Relaxed crystal structures

NaMoO2 (R-3m), relaxed in r2SCAN+rVV10:
{"group": "R-3m", "cell": {"a": 2.873, "c": 17.409}, "sites": [["Na", "3a", 0, 0, 0], ["Mo", "3b", 0, 0, 0.5], ["O", "6c", 0, 0, 0.2434]]}
